Relaxed surfaces of CaCdFeGaO5 (P212121)

Miller indices refer to the conventional cell with roughly a = 5.4 Å, b = 14.5 Å, c = 5.6 Å. A slab's termination, or an adsorbate's site, needn't be the most stable one. Unless it was free, the lattice is the bulk crystal's, which may come from another functional.

A (001) slab with O2H added as an adsorbate (8 Ca, 8 Cd, 8 Fe, 8 Ga, 1 H and 42 O atoms, net moment 1 μB), relaxed in r2SCAN+U with the first 20 atoms held:
75
Lattice="5.4387 0 0 0 14.4347 0 0 0 25.9395" pbc="T T F"
O 3.686 7.282 6.566
O 3.757 14.221 6.617
O 3.241 10.796 6.823
O 0.249 5.235 7.027
O 0.244 1.962 7.087
Cd 2.508 5.693 7.251
Ga 4.93 10.816 7.335
Ca 2.628 1.509 7.395
Cd 2.483 12.688 7.529
Fe 5.237 0.125 7.633
Fe 5.171 7.02 7.649
Ca 2.498 8.87 7.647
Ga 0.351 3.614 7.833
O 0.193 9.217 7.789
O 0.265 12.348 7.832
O 2.285 3.685 8.147
O 1.481 0.06 8.712
O 1.428 7.063 8.802
O 4.26 0.478 9.239
O 4.199 6.839 9.24
O 4.907 3.653 9.504
O 3.009 12.351 9.797
Ga 3.044 3.668 9.869
O 3.042 9.266 9.906
Cd 5.327 8.825 10.138
Ca 5.351 12.91 10.144
Fe 2.689 7.228 10.327
Fe 2.705 14.358 10.275
Cd 0.212 1.72 10.508
O 2.455 2.129 10.636
Ca 0.18 5.622 10.56
Ga 2.548 10.843 10.708
O 2.51 5.182 10.763
O 0.663 10.803 11.018
O 1.21 14.245 11.514
O 1.16 7.57 11.569
O 3.902 14.029 11.856
O 4.028 7.47 11.982
O 3.388 10.869 12.403
O 5.15 2.068 12.661
O 5.173 5.066 12.681
Ga 5.265 10.811 12.749
Ca 2.853 1.544 12.828
Cd 2.955 5.47 12.961
Fe 5.392 14.416 13.102
Fe 0.006 7.245 13.163
Ca 2.623 8.784 13.299
Cd 2.61 12.855 13.327
Ga 0.258 3.568 13.569
O 0.291 9.286 13.623
O 0.348 12.353 13.571
O 2.134 3.516 13.813
O 1.519 6.819 14.065
O 1.453 0.38 14.199
O 4.124 0.175 14.59
O 4.284 6.986 14.599
O 4.879 3.638 15.274
O 3.072 9.445 15.426
Ga 2.949 3.565 15.528
O 2.887 12.525 15.667
Fe 2.4 0.185 15.798
Ca 5.189 12.808 15.811
Fe 2.622 7.024 15.856
Cd 5.162 9.014 15.981
Ga 2.22 10.877 16.041
Cd 5.166 1.581 16.153
O 2.342 5.12 16.18
Ca 0.055 5.747 16.305
O 2.937 1.965 16.382
O 0.562 10.911 16.622
O 1.177 7.628 16.738
O 0.891 0.001 16.869
O 3.845 6.927 17.41
O 3.879 8.206 18.094
H 2.92 8.345 18.2

A (001) slab with O2H added as an adsorbate (8 Ca, 8 Cd, 8 Fe, 8 Ga, 1 H and 42 O atoms, net moment 1 μB), relaxed in r2SCAN+U with the first 20 atoms held:
75
Lattice="5.4387 0 0 0 14.4347 0 0 0 25.9395" pbc="T T F"
O 3.686 7.282 6.566
O 3.757 14.221 6.617
O 3.241 10.796 6.823
O 0.249 5.235 7.027
O 0.244 1.962 7.087
Cd 2.508 5.693 7.251
Ga 4.93 10.816 7.335
Ca 2.628 1.509 7.395
Cd 2.483 12.688 7.529
Fe 5.237 0.125 7.633
Fe 5.171 7.02 7.649
Ca 2.498 8.87 7.647
Ga 0.351 3.614 7.833
O 0.193 9.217 7.789
O 0.265 12.348 7.832
O 2.285 3.685 8.147
O 1.481 0.06 8.712
O 1.428 7.063 8.802
O 4.26 0.478 9.239
O 4.199 6.839 9.24
O 4.91 3.652 9.513
O 3.005 12.366 9.805
Ga 3.044 3.661 9.865
O 3.067 9.289 9.893
Cd 5.35 8.811 10.111
Ca 5.353 12.909 10.139
Fe 2.704 14.366 10.269
Fe 2.708 7.25 10.36
Cd 0.213 1.725 10.507
O 2.458 2.116 10.635
Ca 0.188 5.637 10.561
Ga 2.554 10.847 10.701
O 2.499 5.15 10.777
O 0.67 10.799 11.028
O 1.207 14.245 11.523
O 1.176 7.572 11.56
O 3.905 14.042 11.863
O 3.921 7.423 11.96
O 3.387 10.878 12.404
O 5.148 2.11 12.662
Ga 5.258 10.8 12.742
Ca 2.854 1.554 12.827
O 5.23 5.154 12.765
Cd 2.95 5.477 12.943
Fe 5.394 14.418 13.096
Fe 5.428 7.246 13.174
Ca 2.603 8.794 13.281
Cd 2.605 12.863 13.313
Ga 0.269 3.593 13.584
O 0.241 9.238 13.601
O 0.357 12.328 13.585
O 2.144 3.527 13.834
O 1.45 0.392 14.201
O 1.674 6.827 14.23
O 4.128 0.173 14.586
O 4.253 6.986 14.828
O 4.883 3.636 15.291
O 3.082 9.523 15.386
Ga 2.952 3.547 15.548
O 2.871 12.564 15.686
Fe 2.4 0.179 15.799
Fe 2.633 6.966 15.809
Ca 5.179 12.802 15.806
Cd 5.182 8.997 15.908
Ga 2.206 10.916 16.023
Cd 5.175 1.568 16.143
O 2.336 5.059 16.287
Ca 0.065 5.692 16.339
O 2.949 1.945 16.396
O 0.55 10.879 16.617
O 1.272 7.58 16.71
O 0.884 14.419 16.872
O 3.711 6.862 17.425
O 3.953 8.173 17.962
H 3.037 8.442 18.157

A (001) slab with O2H added as an adsorbate (8 Ca, 8 Cd, 8 Fe, 8 Ga, 1 H and 42 O atoms, net moment 1 μB), relaxed in r2SCAN+U with the first 20 atoms held:
75
Lattice="5.4387 0 0 0 14.4347 0 0 0 25.9395" pbc="T T F"
O 3.686 7.282 6.566
O 3.757 14.221 6.617
O 3.241 10.796 6.823
O 0.249 5.235 7.027
O 0.244 1.962 7.087
Cd 2.508 5.693 7.251
Ga 4.93 10.816 7.335
Ca 2.628 1.509 7.395
Cd 2.483 12.688 7.529
Fe 5.237 0.125 7.633
Fe 5.171 7.02 7.649
Ca 2.498 8.87 7.647
Ga 0.351 3.614 7.833
O 0.193 9.217 7.789
O 0.265 12.348 7.832
O 2.285 3.685 8.147
O 1.481 0.06 8.712
O 1.428 7.063 8.802
O 4.26 0.478 9.239
O 4.199 6.839 9.24
O 4.91 3.649 9.514
O 3.007 12.376 9.812
Ga 3.043 3.661 9.867
O 3.065 9.298 9.888
Cd 5.344 8.811 10.113
Ca 5.351 12.915 10.137
Fe 2.7 14.377 10.277
Fe 2.709 7.243 10.353
Cd 0.203 1.729 10.525
O 2.459 2.119 10.647
Ca 0.189 5.637 10.559
Ga 2.554 10.854 10.698
O 2.502 5.149 10.783
O 0.67 10.805 11.023
O 1.194 14.254 11.522
O 1.184 7.578 11.554
O 3.935 7.43 11.927
O 3.894 14.055 11.879
O 3.386 10.873 12.406
O 5.15 2.109 12.691
Ga 5.262 10.805 12.735
Ca 2.852 1.571 12.847
O 5.235 5.142 12.751
Cd 2.961 5.485 12.955
Fe 5.393 14.404 13.105
Fe 5.43 7.238 13.164
Ca 2.604 8.782 13.232
Cd 2.612 12.853 13.334
Ga 0.264 3.6 13.607
O 0.249 9.248 13.596
O 0.349 12.34 13.572
O 2.139 3.553 13.882
O 1.452 0.386 14.204
O 1.662 6.836 14.222
O 4.12 0.136 14.619
O 4.232 6.973 14.743
O 4.878 3.638 15.312
O 3.049 9.37 15.442
Ga 2.95 3.571 15.591
O 2.883 12.462 15.674
Fe 2.409 0.172 15.8
Fe 2.634 7.105 15.78
Ca 5.192 12.767 15.814
Cd 5.185 8.942 15.889
Ga 2.216 10.825 16.054
Cd 5.175 1.556 16.156
O 2.946 1.944 16.398
O 2.354 5.081 16.383
Ca 0.042 5.705 16.381
O 0.536 10.822 16.585
O 1.259 7.561 16.702
O 0.9 14.397 16.863
O 3.871 7.182 17.267
H 3.126 5.501 17.698
O 3.854 6.037 18.16

A (001) slab (8 Ca, 8 Cd, 8 Fe, 8 Ga and 40 O atoms), relaxed in r2SCAN+U with the first 20 atoms held:
72
Lattice="5.4387 0 0 0 14.4347 0 0 0 25.9395" pbc="T T F"
O 3.686 7.282 6.566
O 3.757 14.221 6.617
O 3.241 10.796 6.823
O 0.249 5.235 7.027
O 0.244 1.962 7.087
Cd 2.508 5.693 7.251
Ga 4.93 10.816 7.335
Ca 2.628 1.509 7.395
Cd 2.483 12.688 7.529
Fe 5.237 0.125 7.633
Fe 5.171 7.02 7.649
Ca 2.498 8.87 7.647
Ga 0.351 3.614 7.833
O 0.193 9.217 7.789
O 0.265 12.348 7.832
O 2.285 3.685 8.147
O 1.481 0.06 8.712
O 1.428 7.063 8.802
O 4.26 0.478 9.239
O 4.199 6.839 9.24
O 4.911 3.653 9.515
O 3.014 12.373 9.814
Ga 3.043 3.663 9.866
O 3.076 9.299 9.888
Cd 5.346 8.816 10.107
Ca 5.358 12.912 10.132
Fe 2.708 14.368 10.28
Fe 2.702 7.246 10.354
Cd 0.222 1.725 10.497
Ca 0.176 5.646 10.578
O 2.468 2.119 10.651
Ga 2.559 10.85 10.703
O 2.485 5.147 10.776
O 0.675 10.815 11.018
O 1.174 7.602 11.54
O 1.206 14.244 11.518
O 3.902 14.045 11.884
O 3.918 7.409 11.955
O 3.391 10.862 12.414
O 5.179 2.079 12.662
Ga 5.271 10.814 12.729
Ca 2.876 1.567 12.847
O 5.206 5.113 12.771
Cd 2.949 5.478 12.944
Fe 5.414 14.4 13.094
Fe 5.426 7.258 13.18
Ca 2.603 8.773 13.258
Cd 2.626 12.846 13.342
Ga 0.303 3.562 13.57
O 0.27 9.272 13.601
O 0.358 12.349 13.567
O 2.171 3.549 13.899
O 1.47 0.386 14.207
O 1.6 6.788 14.176
O 4.141 0.151 14.625
O 4.3 7.055 14.836
O 4.965 3.579 15.292
O 3.043 9.338 15.522
Ga 3.037 3.605 15.595
O 2.918 12.456 15.663
Fe 2.445 0.198 15.795
Fe 2.6 7.109 15.785
Ca 5.224 12.781 15.806
Cd 5.242 8.963 15.894
Ca 0.177 5.672 16.119
Ga 2.24 10.834 16.078
Cd 5.212 1.538 16.168
O 2.642 5.201 16.343
O 2.974 1.978 16.402
O 0.558 10.856 16.608
O 1.151 7.516 16.822
O 0.951 14.393 16.875

A (001) slab with OH added as an adsorbate (8 Ca, 8 Cd, 8 Fe, 8 Ga, 1 H and 41 O atoms, net moment 3 μB), relaxed in r2SCAN+U with the first 20 atoms held:
74
Lattice="5.4387 0 0 0 14.4347 0 0 0 25.9395" pbc="T T F"
O 3.686 7.282 6.566
O 3.757 14.221 6.617
O 3.241 10.796 6.823
O 0.249 5.235 7.027
O 0.244 1.962 7.087
Cd 2.508 5.693 7.251
Ga 4.93 10.816 7.335
Ca 2.628 1.509 7.395
Cd 2.483 12.688 7.529
Fe 5.237 0.125 7.633
Fe 5.171 7.02 7.649
Ca 2.498 8.87 7.647
Ga 0.351 3.614 7.833
O 0.193 9.217 7.789
O 0.265 12.348 7.832
O 2.285 3.685 8.147
O 1.481 0.06 8.712
O 1.428 7.063 8.802
O 4.26 0.478 9.239
O 4.199 6.839 9.24
O 4.909 3.652 9.514
O 3.007 12.38 9.824
Ga 3.04 3.656 9.869
O 3.064 9.297 9.866
Cd 5.334 8.819 10.108
Ca 5.361 12.917 10.139
Fe 2.692 7.249 10.343
Fe 2.716 14.385 10.285
Cd 0.23 1.726 10.487
Ca 0.163 5.644 10.587
O 2.48 2.106 10.658
Ga 2.542 10.84 10.685
O 2.472 5.149 10.756
O 0.659 10.82 11.016
O 1.165 7.599 11.538
O 1.226 14.241 11.542
O 3.907 7.426 11.945
O 3.927 14.055 11.895
O 3.369 10.832 12.389
O 5.219 2.053 12.64
Ga 5.241 10.822 12.732
O 5.163 5.116 12.79
Ca 2.868 1.547 12.896
Cd 2.92 5.502 12.92
Fe 5.435 14.403 13.112
Fe 5.413 7.293 13.166
Cd 2.569 12.819 13.232
Ca 2.61 8.776 13.294
Ga 0.267 3.551 13.554
O 0.273 9.284 13.596
O 0.283 12.366 13.565
O 2.139 3.587 13.809
O 1.564 6.784 14.173
O 1.565 0.236 14.284
O 4.208 0.382 14.639
O 4.256 7.107 14.819
O 4.892 3.505 15.282
Ga 2.987 3.554 15.519
O 3.088 9.444 15.505
O 3.016 12.53 15.454
Fe 2.699 0.11 15.812
Fe 2.583 7.057 15.782
Cd 5.267 9.022 15.9
Ca 5.274 12.895 15.87
Ca 0.127 5.669 16.018
Ga 2.286 10.956 15.993
Cd 0.166 1.515 16.137
O 2.381 1.992 16.203
O 2.644 5.165 16.292
O 0.619 10.938 16.564
O 1.125 7.5 16.787
O 1.447 14.178 16.893
O 4.085 0.094 17.16
H 3.647 0.286 17.994

A (001) slab with OH added as an adsorbate (8 Ca, 8 Cd, 8 Fe, 8 Ga, 1 H and 41 O atoms, net moment 1 μB), relaxed in r2SCAN+U with the first 20 atoms held:
74
Lattice="5.4387 0 0 0 14.4347 0 0 0 25.9395" pbc="T T F"
O 3.686 7.282 6.566
O 3.757 14.221 6.617
O 3.241 10.796 6.823
O 0.249 5.235 7.027
O 0.244 1.962 7.087
Cd 2.508 5.693 7.251
Ga 4.93 10.816 7.335
Ca 2.628 1.509 7.395
Cd 2.483 12.688 7.529
Fe 5.237 0.125 7.633
Fe 5.171 7.02 7.649
Ca 2.498 8.87 7.647
Ga 0.351 3.614 7.833
O 0.193 9.217 7.789
O 0.265 12.348 7.832
O 2.285 3.685 8.147
O 1.481 0.06 8.712
O 1.428 7.063 8.802
O 4.26 0.478 9.239
O 4.199 6.839 9.24
O 4.907 3.653 9.508
O 3.072 9.326 9.841
Ga 3.041 3.663 9.869
O 3.004 12.415 9.866
Cd 5.331 8.819 10.116
Ca 5.357 12.904 10.156
Fe 2.695 7.258 10.339
Fe 2.698 14.409 10.266
Cd 0.227 1.741 10.491
O 2.493 2.086 10.638
Ca 0.16 5.654 10.598
Ga 2.553 10.843 10.702
O 2.468 5.142 10.765
O 0.671 10.822 11.013
O 1.185 7.612 11.54
O 1.203 14.236 11.553
O 3.924 7.453 11.886
O 4.021 14.05 11.975
O 3.399 10.813 12.393
O 5.216 2.113 12.597
Ga 5.274 10.82 12.741
O 5.151 5.129 12.791
Ca 2.935 1.614 12.877
Cd 2.92 5.547 12.935
Fe 0.038 14.39 13.131
Fe 5.407 7.309 13.155
Ca 2.631 8.736 13.308
Cd 2.63 12.789 13.302
Ga 0.276 3.571 13.559
O 0.295 9.291 13.618
O 0.348 12.342 13.587
O 2.143 3.636 13.822
O 1.537 0.289 14.109
O 1.505 6.764 14.197
O 4.336 0.291 14.52
O 4.161 7.169 14.67
O 4.871 3.454 15.26
O 3.001 12.296 15.446
Ga 2.965 3.648 15.545
O 2.934 9.225 15.638
Fe 2.461 7.128 15.817
Fe 2.577 0.2 15.864
Cd 5.162 8.966 15.914
Ca 5.18 12.805 15.924
Ca 5.289 5.693 15.966
Ga 2.189 10.816 16.026
Cd 0.082 1.535 16.247
O 2.29 2.14 16.229
O 2.951 5.297 16.314
O 0.527 10.84 16.614
O 0.95 7.395 16.817
O 1.223 14.154 16.886
O 4.03 0.106 17.18
H 3.648 0.168 18.057

A (001) slab with OH added as an adsorbate (8 Ca, 8 Cd, 8 Fe, 8 Ga, 1 H and 41 O atoms, net moment 1 μB), relaxed in r2SCAN+U with the first 20 atoms held:
74
Lattice="5.4387 0 0 0 14.4347 0 0 0 25.9395" pbc="T T F"
O 3.686 7.282 6.566
O 3.757 14.221 6.617
O 3.241 10.796 6.823
O 0.249 5.235 7.027
O 0.244 1.962 7.087
Cd 2.508 5.693 7.251
Ga 4.93 10.816 7.335
Ca 2.628 1.509 7.395
Cd 2.483 12.688 7.529
Fe 5.237 0.125 7.633
Fe 5.171 7.02 7.649
Ca 2.498 8.87 7.647
Ga 0.351 3.614 7.833
O 0.193 9.217 7.789
O 0.265 12.348 7.832
O 2.285 3.685 8.147
O 1.481 0.06 8.712
O 1.428 7.063 8.802
O 4.26 0.478 9.239
O 4.199 6.839 9.24
O 4.909 3.653 9.516
O 3.066 9.312 9.85
O 3.012 12.388 9.838
Ga 3.039 3.667 9.871
Cd 5.33 8.824 10.111
Ca 5.367 12.914 10.132
Fe 2.692 7.251 10.335
Fe 2.718 14.381 10.292
Cd 0.235 1.733 10.486
Ca 0.158 5.651 10.595
O 2.487 2.111 10.663
Ga 2.55 10.84 10.695
O 2.467 5.152 10.768
O 0.669 10.832 11.024
O 1.18 7.618 11.543
O 1.22 14.244 11.541
O 3.926 7.445 11.888
O 3.912 14.06 11.926
O 3.386 10.813 12.395
O 5.248 2.029 12.658
Ga 5.257 10.839 12.739
O 5.138 5.085 12.774
Ca 2.89 1.589 12.888
Cd 2.915 5.533 12.941
Fe 5.405 7.325 13.146
Fe 0.003 14.397 13.099
Ca 2.629 8.732 13.295
Cd 2.597 12.789 13.287
Ga 0.264 3.548 13.568
O 0.295 9.318 13.623
O 0.293 12.399 13.565
O 2.13 3.617 13.853
O 1.494 6.761 14.191
O 1.605 0.263 14.289
O 4.154 7.167 14.649
O 4.212 0.383 14.693
O 4.862 3.473 15.271
O 3.066 12.245 15.413
Ga 2.96 3.648 15.571
O 2.946 9.203 15.648
Fe 2.673 0.219 15.808
Fe 2.459 7.13 15.811
Cd 5.172 8.984 15.905
Ca 5.228 12.835 15.881
Ca 5.286 5.707 15.951
Ga 2.221 10.8 16.022
Cd 0.129 1.554 16.208
O 2.294 2.168 16.331
O 2.948 5.31 16.316
O 0.554 10.873 16.591
O 0.945 7.412 16.808
O 1.405 14.186 16.853
O 4.036 0.069 17.178
H 3.59 0.118 18.029

A (001) slab with O added as an adsorbate (8 Ca, 8 Cd, 8 Fe, 8 Ga and 41 O atoms, net moment 2 μB), relaxed in r2SCAN+U with the first 20 atoms held:
73
Lattice="5.4387 0 0 0 14.4347 0 0 0 25.9395" pbc="T T F"
O 3.686 7.282 6.566
O 3.757 14.221 6.617
O 3.241 10.796 6.823
O 0.249 5.235 7.027
O 0.244 1.962 7.087
Cd 2.508 5.693 7.251
Ga 4.93 10.816 7.335
Ca 2.628 1.509 7.395
Cd 2.483 12.688 7.529
Fe 5.237 0.125 7.633
Fe 5.171 7.02 7.649
Ca 2.498 8.87 7.647
Ga 0.351 3.614 7.833
O 0.193 9.217 7.789
O 0.265 12.348 7.832
O 2.285 3.685 8.147
O 1.481 0.06 8.712
O 1.428 7.063 8.802
O 4.26 0.478 9.239
O 4.199 6.839 9.24
O 4.907 3.655 9.514
O 3.007 12.371 9.822
Ga 3.038 3.656 9.87
O 3.064 9.298 9.87
Cd 5.334 8.82 10.101
Ca 5.367 12.915 10.14
Fe 2.688 7.251 10.341
Fe 2.724 14.375 10.285
Cd 0.236 1.724 10.477
Ca 0.152 5.642 10.595
O 2.48 2.106 10.659
Ga 2.544 10.838 10.699
O 2.464 5.149 10.756
O 0.66 10.817 11.016
O 1.162 7.601 11.54
O 1.243 14.235 11.556
O 3.901 7.425 11.932
O 3.937 14.039 11.874
O 3.369 10.835 12.408
O 5.239 2.041 12.631
Ga 5.248 10.823 12.731
O 5.141 5.099 12.799
Ca 2.851 1.527 12.897
Cd 2.907 5.504 12.917
Fe 5.406 7.319 13.149
Fe 0.001 14.402 13.109
Ca 2.623 8.766 13.33
Cd 2.588 12.839 13.266
Ga 0.279 3.539 13.544
O 0.284 9.29 13.604
O 0.296 12.362 13.565
O 2.148 3.582 13.834
O 1.508 6.737 14.178
O 1.534 0.229 14.338
O 4.153 0.364 14.555
O 4.174 7.188 14.754
O 4.917 3.453 15.268
Ga 3.02 3.541 15.52
O 2.997 12.542 15.507
O 3.049 9.45 15.557
Fe 2.507 7.03 15.778
Ca 5.272 12.899 15.842
Fe 2.743 0.132 15.927
Cd 5.233 9.025 15.911
Ca 5.327 5.684 15.99
Ga 2.26 10.965 16.048
Cd 0.141 1.482 16.11
O 2.363 1.991 16.21
O 2.92 5.192 16.289
O 0.581 10.941 16.576
O 1.033 7.427 16.774
O 1.424 14.185 16.919
O 4.031 0.115 17.045

A (001) slab with O added as an adsorbate (8 Ca, 8 Cd, 8 Fe, 8 Ga and 41 O atoms), relaxed in r2SCAN+U with the first 20 atoms held:
73
Lattice="5.4387 0 0 0 14.4347 0 0 0 25.9395" pbc="T T F"
O 3.686 7.282 6.566
O 3.757 14.221 6.617
O 3.241 10.796 6.823
O 0.249 5.235 7.027
O 0.244 1.962 7.087
Cd 2.508 5.693 7.251
Ga 4.93 10.816 7.335
Ca 2.628 1.509 7.395
Cd 2.483 12.688 7.529
Fe 5.237 0.125 7.633
Fe 5.171 7.02 7.649
Ca 2.498 8.87 7.647
Ga 0.351 3.614 7.833
O 0.193 9.217 7.789
O 0.265 12.348 7.832
O 2.285 3.685 8.147
O 1.481 0.06 8.712
O 1.428 7.063 8.802
O 4.26 0.478 9.239
O 4.199 6.839 9.24
O 4.91 3.651 9.511
O 3.015 12.368 9.804
Ga 3.044 3.646 9.864
O 3.049 9.287 9.888
Cd 5.328 8.853 10.098
Ca 5.374 12.93 10.153
Fe 2.687 7.245 10.321
Fe 2.731 14.363 10.312
Cd 0.234 1.704 10.497
Ca 0.168 5.618 10.557
O 2.477 2.119 10.667
O 2.473 5.157 10.733
Ga 2.555 10.859 10.704
O 0.672 10.809 11.043
O 1.138 7.59 11.536
O 1.235 14.258 11.551
O 3.941 14.023 11.877
O 3.87 7.41 11.962
O 3.392 10.827 12.39
O 5.199 2.077 12.635
O 5.166 5.139 12.787
Ga 5.248 10.861 12.762
Ca 2.876 1.544 12.889
Cd 2.903 5.485 12.89
Fe 5.411 7.253 13.109
Ca 2.563 8.791 13.219
Fe 0.029 14.392 13.158
Cd 2.655 12.859 13.401
Ga 0.238 3.55 13.569
O 0.232 9.267 13.594
O 0.369 12.366 13.609
O 2.11 3.643 13.841
O 1.546 6.791 14.17
O 1.563 0.337 14.33
O 4.144 0.277 14.545
O 4.224 7.071 14.852
O 4.823 3.505 15.269
O 3.239 11.899 15.332
Ga 2.937 3.653 15.548
O 2.892 9.029 15.623
Fe 2.558 7.12 15.755
Cd 5.175 8.97 15.813
Fe 2.736 0.308 15.918
Ga 2.209 10.684 16.043
Ca 5.207 12.826 15.978
Ca 5.39 5.598 16.072
Cd 0.137 1.463 16.26
O 2.849 5.352 16.314
O 2.205 2.25 16.364
O 0.559 10.757 16.635
O 1.152 7.381 16.739
O 1.476 14.049 16.853
O 4.04 0.154 17.07

A (001) slab with O added as an adsorbate (8 Ca, 8 Cd, 8 Fe, 8 Ga and 41 O atoms, net moment 2 μB), relaxed in r2SCAN+U with the first 20 atoms held:
73
Lattice="5.4387 0 0 0 14.4347 0 0 0 25.9395" pbc="T T F"
O 3.686 7.282 6.566
O 3.757 14.221 6.617
O 3.241 10.796 6.823
O 0.249 5.235 7.027
O 0.244 1.962 7.087
Cd 2.508 5.693 7.251
Ga 4.93 10.816 7.335
Ca 2.628 1.509 7.395
Cd 2.483 12.688 7.529
Fe 5.237 0.125 7.633
Fe 5.171 7.02 7.649
Ca 2.498 8.87 7.647
Ga 0.351 3.614 7.833
O 0.193 9.217 7.789
O 0.265 12.348 7.832
O 2.285 3.685 8.147
O 1.481 0.06 8.712
O 1.428 7.063 8.802
O 4.26 0.478 9.239
O 4.199 6.839 9.24
O 4.912 3.653 9.511
O 3.014 12.369 9.792
Ga 3.047 3.641 9.862
O 3.044 9.277 9.898
Cd 5.327 8.845 10.104
Ca 5.371 12.931 10.155
Fe 2.683 7.234 10.322
Fe 2.73 14.365 10.309
Cd 0.233 1.703 10.497
Ca 0.171 5.615 10.562
O 2.478 2.113 10.656
O 2.483 5.156 10.732
Ga 2.549 10.864 10.689
O 0.669 10.799 11.039
O 1.133 7.563 11.539
O 1.234 14.262 11.544
O 3.942 14.018 11.868
O 3.862 7.404 11.983
O 3.381 10.842 12.374
O 5.185 2.09 12.627
O 5.195 5.163 12.802
Ga 5.229 10.856 12.758
Ca 2.872 1.533 12.881
Cd 2.908 5.466 12.893
Fe 5.377 7.245 13.138
Ca 2.508 8.811 13.157
Fe 0.025 14.388 13.159
Cd 2.653 12.86 13.391
Ga 0.235 3.551 13.57
O 0.196 9.246 13.571
O 0.36 12.358 13.599
O 2.113 3.611 13.789
O 1.624 6.815 14.187
O 1.564 0.309 14.316
O 4.154 0.306 14.54
O 4.297 6.999 14.953
O 4.822 3.549 15.273
O 3.244 11.958 15.338
Ga 2.936 3.659 15.51
O 2.928 9.067 15.461
Fe 2.59 7.154 15.711
Cd 5.182 8.975 15.805
Fe 2.75 0.299 15.911
Ga 2.235 10.683 15.978
Ca 5.235 12.833 15.977
Ca 0.217 5.578 16.093
O 2.573 5.32 16.223
Cd 0.14 1.476 16.259
O 2.214 2.246 16.323
O 0.595 10.758 16.599
O 1.255 7.492 16.729
O 1.48 14.081 16.86
O 4.052 0.15 17.064

A (001) slab with O added as an adsorbate (8 Ca, 8 Cd, 8 Fe, 8 Ga and 41 O atoms), relaxed in r2SCAN+U with the first 20 atoms held:
73
Lattice="5.4387 0 0 0 14.4347 0 0 0 25.9395" pbc="T T F"
O 3.686 7.282 6.566
O 3.757 14.221 6.617
O 3.241 10.796 6.823
O 0.249 5.235 7.027
O 0.244 1.962 7.087
Cd 2.508 5.693 7.251
Ga 4.93 10.816 7.335
Ca 2.628 1.509 7.395
Cd 2.483 12.688 7.529
Fe 5.237 0.125 7.633
Fe 5.171 7.02 7.649
Ca 2.498 8.87 7.647
Ga 0.351 3.614 7.833
O 0.193 9.217 7.789
O 0.265 12.348 7.832
O 2.285 3.685 8.147
O 1.481 0.06 8.712
O 1.428 7.063 8.802
O 4.26 0.478 9.239
O 4.199 6.839 9.24
O 4.91 3.651 9.511
O 3.014 12.368 9.797
Ga 3.045 3.645 9.864
O 3.048 9.282 9.893
Cd 5.327 8.851 10.1
Ca 5.373 12.929 10.154
Fe 2.688 7.238 10.324
Fe 2.732 14.361 10.309
Cd 0.235 1.705 10.496
Ca 0.171 5.617 10.554
O 2.479 2.117 10.663
O 2.477 5.157 10.734
Ga 2.552 10.861 10.696
O 0.672 10.804 11.045
O 1.134 7.584 11.531
O 1.235 14.262 11.547
O 3.943 14.015 11.873
O 3.866 7.403 11.981
O 3.388 10.835 12.382
O 5.194 2.074 12.636
O 5.176 5.137 12.779
Ga 5.239 10.855 12.764
Ca 2.872 1.533 12.883
Cd 2.905 5.478 12.896
Fe 5.41 7.239 13.12
Ca 2.536 8.8 13.183
Fe 0.03 14.385 13.153
Cd 2.66 12.854 13.403
Ga 0.233 3.547 13.566
O 0.21 9.253 13.589
O 0.373 12.36 13.602
O 2.108 3.626 13.825
O 1.563 6.816 14.161
O 1.563 0.319 14.327
O 4.149 0.283 14.537
O 4.27 6.972 14.933
O 4.824 3.531 15.276
O 3.274 11.891 15.322
Ga 2.946 3.647 15.534
O 2.952 9.022 15.567
Fe 2.603 7.126 15.758
Cd 5.21 8.953 15.813
Fe 2.758 0.296 15.913
Ga 2.253 10.665 16.027
Ca 5.241 12.815 15.973
Ca 0.195 5.566 16.076
Cd 0.153 1.457 16.252
O 2.219 2.24 16.349
O 2.611 5.316 16.28
O 0.607 10.747 16.62
O 1.212 7.453 16.75
O 1.5 14.05 16.855
O 4.066 0.136 17.061

A (001) slab with O2H added as an adsorbate (8 Ca, 8 Cd, 8 Fe, 8 Ga, 1 H and 42 O atoms, net moment 3 μB), relaxed in r2SCAN+U with the first 20 atoms held:
75
Lattice="5.4387 0 0 0 14.4347 0 0 0 25.9395" pbc="T T F"
O 3.686 7.282 6.566
O 3.757 14.221 6.617
O 3.241 10.796 6.823
O 0.249 5.235 7.027
O 0.244 1.962 7.087
Cd 2.508 5.693 7.251
Ga 4.93 10.816 7.335
Ca 2.628 1.509 7.395
Cd 2.483 12.688 7.529
Fe 5.237 0.125 7.633
Fe 5.171 7.02 7.649
Ca 2.498 8.87 7.647
Ga 0.351 3.614 7.833
O 0.193 9.217 7.789
O 0.265 12.348 7.832
O 2.285 3.685 8.147
O 1.481 0.06 8.712
O 1.428 7.063 8.802
O 4.26 0.478 9.239
O 4.199 6.839 9.24
O 4.91 3.649 9.514
O 3.012 12.378 9.833
Ga 3.041 3.656 9.87
O 3.065 9.3 9.861
Cd 5.335 8.822 10.103
Ca 5.361 12.917 10.14
Fe 2.694 7.257 10.343
Fe 2.719 14.384 10.292
Cd 0.235 1.719 10.488
Ca 0.168 5.644 10.574
O 2.483 2.109 10.665
Ga 2.545 10.836 10.693
O 2.471 5.148 10.759
O 0.662 10.82 11.017
O 1.165 7.604 11.539
O 1.227 14.228 11.535
O 3.903 7.437 11.929
O 3.934 14.067 11.909
O 3.372 10.823 12.399
O 5.244 2.053 12.646
Ga 5.248 10.821 12.732
O 5.155 5.111 12.764
Ca 2.904 1.559 12.899
Cd 2.922 5.509 12.918
Fe 5.411 7.31 13.147
Fe 0.015 14.411 13.134
Cd 2.564 12.823 13.216
Ca 2.629 8.764 13.33
Ga 0.292 3.566 13.535
O 0.287 9.289 13.604
O 0.28 12.368 13.568
O 2.159 3.589 13.853
O 1.607 0.266 14.247
O 1.514 6.734 14.179
O 4.233 0.371 14.7
O 4.176 7.176 14.746
O 4.929 3.51 15.251
Ga 3.028 3.56 15.535
O 3.05 9.445 15.549
O 2.956 12.525 15.464
Fe 2.683 0.043 15.844
Fe 2.51 7.033 15.781
Cd 5.229 9.011 15.91
Ca 5.225 12.858 15.857
Ca 5.323 5.7 16.026
Ga 2.241 10.949 16.036
Cd 0.23 1.575 16.098
O 2.472 2.006 16.303
O 2.926 5.206 16.319
O 0.572 10.915 16.587
O 1.046 7.436 16.78
O 1.305 14.204 16.802
O 3.841 14.214 17.268
H 3.437 1.584 17.621
O 4.242 1.045 17.871
